Relaxed structures from a DFT study of CH3C(C)O adsorbed on Mo(321)

They can include metastable forms and reference structures, such as a clean host or a free molecule. Learned potentials proposed many of the starting structures, and made any amorphous part.

A slab (C3H3Mo66O), relaxed in rev-vdW-DF2 with the first 30 atoms held:
73
Lattice="9.9571 0 0 -1.9914 11.1768 0 0 0 25" pbc="T T F"
Mo 0 0 6
Mo 7.966 1.863 6
Mo 5.974 3.726 6
Mo 3.983 5.588 6
Mo 1.991 7.451 6
Mo 0 9.314 6
Mo 2.987 0.532 6.841
Mo 0.996 2.395 6.841
Mo 8.961 4.258 6.841
Mo 6.97 6.121 6.841
Mo 4.978 7.983 6.841
Mo 2.987 9.846 6.841
Mo 5.974 1.065 7.683
Mo 3.983 2.927 7.683
Mo 1.991 4.79 7.683
Mo 0 6.653 7.683
Mo 7.966 8.516 7.683
Mo 5.974 10.379 7.683
Mo 8.961 1.597 8.525
Mo 6.97 3.46 8.525
Mo 4.978 5.322 8.525
Mo 2.987 7.185 8.525
Mo 0.996 9.048 8.525
Mo -0.996 10.911 8.525
Mo 3.983 0.266 9.366
Mo 1.991 2.129 9.366
Mo 0 3.992 9.366
Mo 7.966 5.854 9.366
Mo 5.974 7.717 9.366
Mo 3.983 9.58 9.366
Mo 6.99 0.79 10.22
Mo 5 2.653 10.217
Mo 2.996 4.519 10.22
Mo 0.997 6.382 10.178
Mo -0.979 8.246 10.217
Mo 6.99 10.113 10.216
Mo 0.04 1.303 11.073
Mo 8.007 3.17 11.074
Mo 6.017 5.043 11.072
Mo 4.021 6.888 11.068
Mo 2.026 8.754 11.074
Mo 0.038 10.622 11.068
Mo 3.02 1.841 11.914
Mo 1.016 3.726 11.907
Mo -0.975 5.591 11.879
Mo 7.026 7.455 11.884
Mo 5.013 9.274 11.915
Mo 3.019 11.154 11.913
Mo 1.967 6.11 12.733
Mo 7.981 0.51 12.765
Mo 6.009 2.378 12.783
Mo 4.066 4.217 12.762
Mo 0.023 7.962 12.777
Mo 7.984 9.85 12.781
Mo 0.953 1.067 13.483
Mo 8.983 2.955 13.474
Mo 6.993 4.825 13.478
Mo 4.906 6.633 13.543
Mo 2.935 8.573 13.51
Mo 0.962 10.392 13.491
Mo 3.941 1.581 14.236
Mo 7.942 7.148 14.229
Mo 5.927 9 14.219
Mo 3.962 10.88 14.225
Mo 2.075 3.523 14.272
Mo -0.087 5.369 14.34
C 3.198 5.648 14.41
C 2.731 5.147 15.662
O 1.355 4.998 15.793
H 4.577 4.835 16.684
C 3.52 5.013 16.923
H 3.453 5.949 17.505
H 3.136 4.195 17.55

A slab (C3H3Mo66O), relaxed in rev-vdW-DF2 with the first 30 atoms held:
73
Lattice="9.9571 0 0 -1.9914 11.1768 0 0 0 25" pbc="T T F"
Mo 0 0 6
Mo 7.966 1.863 6
Mo 5.974 3.726 6
Mo 3.983 5.588 6
Mo 1.991 7.451 6
Mo 0 9.314 6
Mo 2.987 0.532 6.841
Mo 0.996 2.395 6.841
Mo 8.961 4.258 6.841
Mo 6.97 6.121 6.841
Mo 4.978 7.983 6.841
Mo 2.987 9.846 6.841
Mo 5.974 1.065 7.683
Mo 3.983 2.927 7.683
Mo 1.991 4.79 7.683
Mo 0 6.653 7.683
Mo 7.966 8.516 7.683
Mo 5.974 10.379 7.683
Mo 8.961 1.597 8.525
Mo 6.97 3.46 8.525
Mo 4.978 5.322 8.525
Mo 2.987 7.185 8.525
Mo 0.996 9.048 8.525
Mo -0.996 10.911 8.525
Mo 3.983 0.266 9.366
Mo 1.991 2.129 9.366
Mo 0 3.992 9.366
Mo 7.966 5.854 9.366
Mo 5.974 7.717 9.366
Mo 3.983 9.58 9.366
Mo 6.988 0.796 10.221
Mo 4.997 2.663 10.21
Mo 3.006 4.518 10.215
Mo 1.019 6.382 10.215
Mo -0.986 8.252 10.242
Mo 6.976 10.107 10.185
Mo 0.032 1.296 11.076
Mo 8.001 3.172 11.063
Mo 6.013 5.034 11.067
Mo 4.027 6.899 11.068
Mo 2.022 8.769 11.08
Mo 0.037 10.613 11.072
Mo 5.033 0.005 11.881
Mo 3.02 1.824 11.914
Mo 1.033 3.708 11.906
Mo -0.953 5.551 11.889
Mo 6.998 7.445 11.928
Mo 4.993 9.319 11.872
Mo 7.967 0.522 12.761
Mo 5.982 2.391 12.78
Mo 4.004 4.241 12.757
Mo 2.028 6.108 12.78
Mo 0.035 7.91 12.815
Mo 7.945 9.857 12.806
Mo 0.96 1.157 13.503
Mo 8.913 2.962 13.491
Mo 6.941 4.801 13.494
Mo 4.983 6.69 13.474
Mo 3.006 8.545 13.47
Mo 0.95 10.369 13.545
Mo 3.947 1.563 14.224
Mo 1.983 3.45 14.224
Mo -0.042 5.272 14.243
Mo 3.965 10.877 14.222
Mo 8.016 7.115 14.266
Mo 5.915 9.088 14.326
C -0.633 9.279 14.407
C 8.223 9.629 15.25
O 7.398 8.568 15.716
H 0.806 0.491 15.81
C -1.745 10.793 16.206
H 7.189 11.117 16.442
H -1.236 10.501 17.143

A slab (C3H3Mo66O), relaxed in rev-vdW-DF2 with the first 30 atoms held:
73
Lattice="9.9571 0 0 -1.9914 11.1768 0 0 0 25" pbc="T T F"
Mo 0 0 6
Mo 7.966 1.863 6
Mo 5.974 3.726 6
Mo 3.983 5.588 6
Mo 1.991 7.451 6
Mo 0 9.314 6
Mo 2.987 0.532 6.841
Mo 0.996 2.395 6.841
Mo 8.961 4.258 6.841
Mo 6.97 6.121 6.841
Mo 4.978 7.983 6.841
Mo 2.987 9.846 6.841
Mo 5.974 1.065 7.683
Mo 3.983 2.927 7.683
Mo 1.991 4.79 7.683
Mo 0 6.653 7.683
Mo 7.966 8.516 7.683
Mo 5.974 10.379 7.683
Mo 8.961 1.597 8.525
Mo 6.97 3.46 8.525
Mo 4.978 5.322 8.525
Mo 2.987 7.185 8.525
Mo 0.996 9.048 8.525
Mo -0.996 10.911 8.525
Mo 3.983 0.266 9.366
Mo 1.991 2.129 9.366
Mo 0 3.992 9.366
Mo 7.966 5.854 9.366
Mo 5.974 7.717 9.366
Mo 3.983 9.58 9.366
Mo 6.993 0.793 10.215
Mo 4.988 2.664 10.242
Mo 2.994 4.518 10.185
Mo 1.014 6.385 10.221
Mo -0.977 8.251 10.21
Mo 6.989 10.106 10.215
Mo 0.044 1.31 11.068
Mo 7.996 3.181 11.079
Mo 6.011 5.024 11.072
Mo 4.015 6.884 11.076
Mo 2.027 8.76 11.063
Mo 0.039 10.623 11.067
Mo 3.015 1.856 11.928
Mo 1.01 3.731 11.872
Mo -0.941 5.593 11.881
Mo 7.003 7.412 11.915
Mo 5.016 9.296 11.907
Mo 3.03 11.139 11.889
Mo 8.003 0.52 12.779
Mo 6.01 2.321 12.815
Mo 3.963 4.269 12.805
Mo 1.993 6.11 12.761
Mo 0.008 7.979 12.78
Mo 7.987 9.829 12.758
Mo 1 1.101 13.474
Mo 8.981 2.957 13.47
Mo 6.924 4.78 13.545
Mo 4.943 6.745 13.503
Mo 2.939 8.55 13.491
Mo 0.967 10.389 13.494
Mo -0.018 5.289 14.222
Mo 7.93 7.151 14.224
Mo 5.966 9.039 14.224
Mo 3.941 10.86 14.243
Mo 4.034 1.528 14.266
Mo 1.933 3.5 14.327
C 5.341 3.688 14.407
C 4.243 4.041 15.25
O 3.416 2.982 15.717
H 4.79 6.081 15.805
C 4.235 5.206 16.205
H 3.212 5.528 16.444
H 4.749 4.919 17.14
